Relaxed surfaces of Ir3O7 (P42/mnm)

Miller indices refer to the conventional cell with roughly a = 4.5 Å, c = 21.8 Å. A slab's termination, or an adsorbate's site, needn't be the most stable one. Unless it was free, the lattice is the bulk crystal's, which may come from another functional.

A (001) slab (12 Ir and 28 O atoms), relaxed in r2SCAN:
40
Lattice="4.4931 0 0 0 4.4931 0 0 0 36.0978" pbc="T T F"
O 2.26 2.26 6.885
Ir 2.251 2.251 8.581
O 3.558 0.94 8.804
O 0.94 3.558 8.804
Ir 0.002 0.002 10.207
O 1.398 1.398 10.268
O 3.099 3.099 10.269
O 3.63 0.866 11.795
Ir 2.248 2.248 11.834
O 0.866 3.63 11.795
Ir 0.001 0.001 13.375
O 1.384 1.384 13.409
O 3.111 3.111 13.41
O 3.632 0.862 14.937
O 0.862 3.632 14.937
Ir 2.247 2.247 14.997
O 1.308 1.308 16.38
O 3.187 3.187 16.38
Ir 0 0 16.549
O 3.647 0.846 18.049
O 0.846 3.647 18.049
Ir 4.493 4.493 19.549
O 1.306 1.306 19.717
O 3.186 3.186 19.718
Ir 2.246 2.246 21.101
O 3.631 0.861 21.161
O 0.861 3.631 21.161
O 1.382 1.382 22.688
O 3.109 3.109 22.689
Ir 4.492 4.492 22.723
O 3.628 0.863 24.303
Ir 2.245 2.245 24.264
O 0.863 3.628 24.303
O 1.394 1.394 25.829
O 3.095 3.095 25.83
Ir 4.491 4.491 25.891
O 3.553 0.935 27.294
O 0.935 3.553 27.294
Ir 2.242 2.242 27.516
O 2.233 2.233 29.212

A (001) slab with H2O added as an adsorbate (2 H, 24 Ir and 57 O atoms), relaxed in r2SCAN with the first 42 atoms held:
83
Lattice="4.4931 4.4931 0 -4.4931 4.4931 0 0 0 36.0978" pbc="T T F"
O -2.233 2.26 5.635
O 2.26 2.26 5.635
Ir -2.242 2.251 7.331
Ir 2.251 2.251 7.331
O -0.935 0.94 7.554
O -3.553 3.558 7.554
O 0.94 3.558 7.554
O -0.935 5.433 7.554
Ir 0.002 0.002 8.957
O 1.398 1.398 9.018
O -1.394 3.099 9.019
O 3.099 3.099 9.019
Ir 0.002 4.495 8.957
O 1.398 5.891 9.018
O -0.863 0.866 10.545
O -3.628 3.63 10.545
O 0.866 3.63 10.545
O -0.863 5.359 10.545
Ir -2.245 2.248 10.584
Ir 2.248 2.248 10.584
Ir 0.001 0.001 12.125
Ir 0.001 4.494 12.125
O 1.384 1.384 12.159
O -1.382 3.111 12.16
O 3.111 3.111 12.16
O 1.384 5.877 12.159
O -0.861 0.862 13.687
Ir -2.246 2.247 13.747
Ir 2.247 2.247 13.747
O -3.631 3.632 13.687
O 0.862 3.632 13.687
O -0.861 5.356 13.687
O 1.308 1.308 15.13
O -1.306 3.187 15.13
O 3.187 3.187 15.13
O 1.308 5.801 15.13
Ir 0 0 15.299
Ir 0 4.494 15.299
O -0.846 0.846 16.799
O -3.647 3.647 16.799
O 0.846 3.647 16.799
O -0.846 5.339 16.799
Ir 0 0 18.299
Ir 0 4.493 18.299
O 1.305 1.305 18.472
O -1.305 3.188 18.472
O 3.188 3.188 18.473
O 1.305 5.798 18.473
O -0.861 0.861 19.912
Ir -2.246 2.247 19.852
Ir 2.246 2.246 19.851
O -3.632 3.632 19.912
O 0.86 3.631 19.912
O -0.863 5.354 19.912
O 1.382 1.382 21.439
O -1.383 3.11 21.44
O 3.109 3.11 21.438
O 1.383 5.876 21.438
Ir -0.001 4.493 21.474
Ir 4.492 4.492 21.474
Ir 2.246 2.247 23.013
Ir 2.244 6.736 23.015
O 0.866 3.632 23.054
O -0.862 5.36 23.054
O 3.625 5.353 23.055
O 0.861 8.117 23.054
O -1.394 3.1 24.578
Ir 0.012 4.506 24.643
O -3.094 5.885 24.575
O 1.4 5.894 24.584
O -1.392 7.587 24.578
Ir -0.001 8.984 24.642
O -0.936 0.94 26.048
O 0.94 3.55 26.033
O -3.553 3.557 26.048
O -0.941 5.431 26.044
Ir -2.188 2.305 26.266
Ir 2.252 2.251 26.257
O -1.998 2.496 27.947
O 2.242 2.281 27.962
O 0.391 4.496 28.736
H -0.455 4.037 28.754
H 1.026 3.83 29.02

A (001) slab with NH3 added as an adsorbate (3 H, 24 Ir, 1 N and 56 O atoms), relaxed in r2SCAN with the first 42 atoms held:
84
Lattice="4.4931 4.4931 0 -4.4931 4.4931 0 0 0 36.0978" pbc="T T F"
O -2.233 2.26 5.635
O 2.26 2.26 5.635
Ir -2.242 2.251 7.331
Ir 2.251 2.251 7.331
O -0.935 0.94 7.554
O -3.553 3.558 7.554
O 0.94 3.558 7.554
O -0.935 5.433 7.554
Ir 0.002 0.002 8.957
O 1.398 1.398 9.018
O -1.394 3.099 9.019
O 3.099 3.099 9.019
Ir 0.002 4.495 8.957
O 1.398 5.891 9.018
O -0.863 0.866 10.545
O -3.628 3.63 10.545
O 0.866 3.63 10.545
O -0.863 5.359 10.545
Ir -2.245 2.248 10.584
Ir 2.248 2.248 10.584
Ir 0.001 0.001 12.125
Ir 0.001 4.494 12.125
O 1.384 1.384 12.159
O -1.382 3.111 12.16
O 3.111 3.111 12.16
O 1.384 5.877 12.159
O -0.861 0.862 13.687
Ir -2.246 2.247 13.747
Ir 2.247 2.247 13.747
O -3.631 3.632 13.687
O 0.862 3.632 13.687
O -0.861 5.356 13.687
O 1.308 1.308 15.13
O -1.306 3.187 15.13
O 3.187 3.187 15.13
O 1.308 5.801 15.13
Ir 0 0 15.299
Ir 0 4.494 15.299
O -0.846 0.846 16.799
O -3.647 3.647 16.799
O 0.846 3.647 16.799
O -0.846 5.339 16.799
Ir 0 0 18.299
Ir 0 4.493 18.298
O 1.305 1.305 18.473
O -1.305 3.188 18.472
O 3.188 3.188 18.473
O 1.305 5.798 18.472
Ir -2.247 2.247 19.85
O -0.861 0.861 19.913
Ir 2.247 2.246 19.851
O -3.632 3.632 19.912
O 0.862 3.632 19.911
O -0.861 5.354 19.912
O -1.384 3.112 21.436
O -3.109 5.875 21.439
O 1.381 5.877 21.437
O -1.382 7.602 21.439
Ir 0.001 0 21.476
Ir 0.001 4.493 21.473
Ir -2.247 2.248 23.01
Ir -2.245 6.739 23.014
O -0.865 0.865 23.054
O -3.63 3.63 23.056
O 0.866 3.628 23.052
O -0.862 5.355 23.056
O 1.396 1.401 24.586
O -1.381 3.08 24.577
O 3.093 3.097 24.586
Ir 0.003 4.489 24.642
O 1.412 5.875 24.577
Ir -0.008 0.008 24.654
O -3.559 3.56 26.048
O -0.933 5.425 26.046
O 0.936 3.556 26.052
O 3.569 5.415 26.1
Ir 2.232 6.75 26.242
Ir -2.247 6.737 26.257
O 2.229 6.741 27.949
O -2.241 6.727 27.966
H 4.256 4.706 28.162
N -4.091 4.092 28.648
H -3.423 4.623 29.186
H -0.098 7.929 29.228

A (001) slab (24 Ir and 56 O atoms), relaxed in r2SCAN with the first 42 atoms held:
80
Lattice="4.4931 4.4931 0 -4.4931 4.4931 0 0 0 36.0978" pbc="T T F"
O -2.233 2.26 5.635
O 2.26 2.26 5.635
Ir -2.242 2.251 7.331
Ir 2.251 2.251 7.331
O -0.935 0.94 7.554
O -3.553 3.558 7.554
O 0.94 3.558 7.554
O -0.935 5.433 7.554
Ir 0.002 0.002 8.957
O 1.398 1.398 9.018
O -1.394 3.099 9.019
O 3.099 3.099 9.019
Ir 0.002 4.495 8.957
O 1.398 5.891 9.018
O -0.863 0.866 10.545
O -3.628 3.63 10.545
O 0.866 3.63 10.545
O -0.863 5.359 10.545
Ir -2.245 2.248 10.584
Ir 2.248 2.248 10.584
Ir 0.001 0.001 12.125
Ir 0.001 4.494 12.125
O 1.384 1.384 12.159
O -1.382 3.111 12.16
O 3.111 3.111 12.16
O 1.384 5.877 12.159
O -0.861 0.862 13.687
Ir -2.246 2.247 13.747
Ir 2.247 2.247 13.747
O -3.631 3.632 13.687
O 0.862 3.632 13.687
O -0.861 5.356 13.687
O 1.308 1.308 15.13
O -1.306 3.187 15.13
O 3.187 3.187 15.13
O 1.308 5.801 15.13
Ir 0 0 15.299
Ir 0 4.494 15.299
O -0.846 0.846 16.799
O -3.647 3.647 16.799
O 0.846 3.647 16.799
O -0.846 5.339 16.799
Ir 0 4.492 18.298
Ir 0 8.985 18.298
O 1.304 1.305 18.472
O -1.305 3.186 18.472
O 1.304 5.798 18.472
O -1.305 7.679 18.472
O -3.631 3.631 19.911
O 0.862 3.63 19.911
O -0.862 5.352 19.911
O 3.631 5.352 19.911
Ir -2.247 6.738 19.851
Ir 2.246 6.738 19.851
O -1.383 3.108 21.438
O -3.11 5.874 21.438
O 1.382 5.874 21.438
O -1.382 7.601 21.438
Ir 0 4.49 21.473
Ir 0 8.984 21.473
Ir -2.246 6.736 23.014
Ir 2.247 6.737 23.013
O 0.865 3.626 23.053
O -0.864 5.354 23.054
O 3.628 5.354 23.053
O 0.865 8.119 23.053
O -1.393 3.09 24.579
Ir 0.001 4.489 24.64
O -3.095 5.885 24.579
O 1.398 5.884 24.579
O -1.393 7.584 24.579
Ir 0 8.984 24.641
O 0.94 3.552 26.042
O -0.936 5.425 26.045
O 3.556 5.426 26.044
O 0.938 8.045 26.044
Ir -2.245 6.736 26.267
Ir 2.246 6.737 26.267
O -2.243 6.737 27.962
O 2.252 6.728 27.962
